Relaxed structures: Cmcm Ta3N5(001) on Pnma MoO3(100)

3 cells of Ta3N5(001) on 4 of MoO3(100), with [1-10] along [011]; the film is strained by +1.8% and −5.0% in the plane and +1.2% along its normal. The learned potential PET-MAD placed the film on the substrate, for up to three pairs of terminations. DFT then relaxed up to 6 Å on each side of the interface, with the rest of the substrate held and the rest of the film rigid, and the same atoms of each slab alone.

The strained slab of Cmcm Ta3N5(001) alone (75 N and 45 Ta atoms), relaxed in r2SCAN+rVV10:
120
Lattice="3.6869 3.9015 0 -7.3737 7.8029 0 0 0 38.4" pbc="T T F"
N 0.959 3.781 6.852
N -2.728 5.082 6.852
N -2.728 10.284 6.852
Ta -1.044 3.979 7.058
Ta -4.731 5.279 7.058
Ta -4.731 10.481 7.058
N -1.667 2.334 7.51
N -1.667 7.537 7.51
N -5.354 8.837 7.51
Ta 1.38 4.894 8.709
Ta -2.307 6.195 8.709
Ta -5.994 7.495 8.709
N 2.97 3.564 8.775
N -0.716 4.865 8.775
N -4.403 6.165 8.775
N -1.791 2.262 10.188
N -1.791 7.464 10.188
N -5.478 8.765 10.188
N 0.944 3.749 10.61
N -2.743 5.05 10.61
N -2.743 10.252 10.61
Ta -1.066 3.934 10.806
Ta -4.753 5.234 10.806
Ta -4.753 10.436 10.806
Ta 1.539 5.355 12.034
Ta -2.148 6.656 12.034
Ta -5.835 7.956 12.034
N 3.218 4.225 12.172
N -0.468 5.526 12.172
N -4.155 6.827 12.172
N -1.438 3.127 12.643
N -1.438 8.329 12.643
N -5.125 9.63 12.643
Ta 2.836 3.181 14.004
N 1.207 4.446 14.003
Ta -0.851 4.481 14.004
N -2.479 5.747 14.003
Ta -4.537 5.782 14.004
N -6.166 7.047 14.003
N -1.442 3.128 15.363
N -1.442 8.33 15.363
N -5.129 9.631 15.363
N 3.218 4.228 15.833
N -0.468 5.528 15.833
N -4.155 6.829 15.833
Ta 1.537 5.355 15.972
Ta -2.15 6.656 15.972
Ta -5.837 7.956 15.972
Ta -1.068 3.918 17.233
Ta -4.754 5.219 17.233
Ta -4.755 10.421 17.233
N 0.939 3.747 17.37
N -2.748 5.048 17.37
N -2.748 10.25 17.37
N -1.784 2.247 17.841
N -1.784 7.449 17.841
N -5.471 8.749 17.841
N 2.949 3.526 19.202
N -0.738 4.827 19.202
Ta 1.318 4.793 19.201
N -4.425 6.127 19.202
Ta -2.369 6.093 19.201
Ta -6.056 7.394 19.201
N -1.781 2.246 20.562
N -1.781 7.447 20.562
N -5.468 8.748 20.562
N 0.938 3.747 21.033
N -2.748 5.048 21.033
N -2.748 10.25 21.033
Ta -1.07 3.919 21.171
Ta -4.757 5.22 21.171
Ta -4.757 10.422 21.171
Ta 1.539 5.355 22.432
Ta -2.148 6.656 22.432
Ta -5.835 7.956 22.432
N 3.218 4.225 22.57
N -0.468 5.526 22.57
N -4.155 6.827 22.57
N -1.438 3.127 23.041
N -1.438 8.329 23.041
N -5.125 9.63 23.041
Ta 2.836 3.181 24.402
N 1.207 4.446 24.401
Ta -0.851 4.481 24.402
N -2.479 5.747 24.401
Ta -4.537 5.782 24.402
N -6.166 7.047 24.401
N -1.442 3.128 25.761
N -1.442 8.33 25.761
N -5.129 9.631 25.761
N 3.218 4.228 26.232
N -0.468 5.528 26.232
N -4.155 6.829 26.232
Ta 1.537 5.355 26.37
Ta -2.15 6.656 26.37
Ta -5.837 7.956 26.37
Ta -1.063 3.92 27.613
Ta -4.75 5.221 27.613
Ta -4.75 10.423 27.613
N 0.947 3.764 27.793
N -2.74 5.064 27.793
N -2.74 10.266 27.793
N -1.79 2.26 28.216
N -1.79 7.462 28.216
N -5.477 8.762 28.216
N 2.974 3.575 29.617
N -0.713 4.876 29.617
N -4.4 6.176 29.617
Ta 1.368 4.872 29.711
Ta -2.319 6.173 29.711
Ta -6.006 7.473 29.711
N -1.664 2.356 30.852
N -1.664 7.558 30.852
N -5.351 8.858 30.852
Ta -1.043 3.981 31.337
Ta -4.73 5.282 31.337
Ta -4.73 10.484 31.337
N 0.959 3.797 31.58
N -2.728 5.098 31.58
N -2.728 10.3 31.58
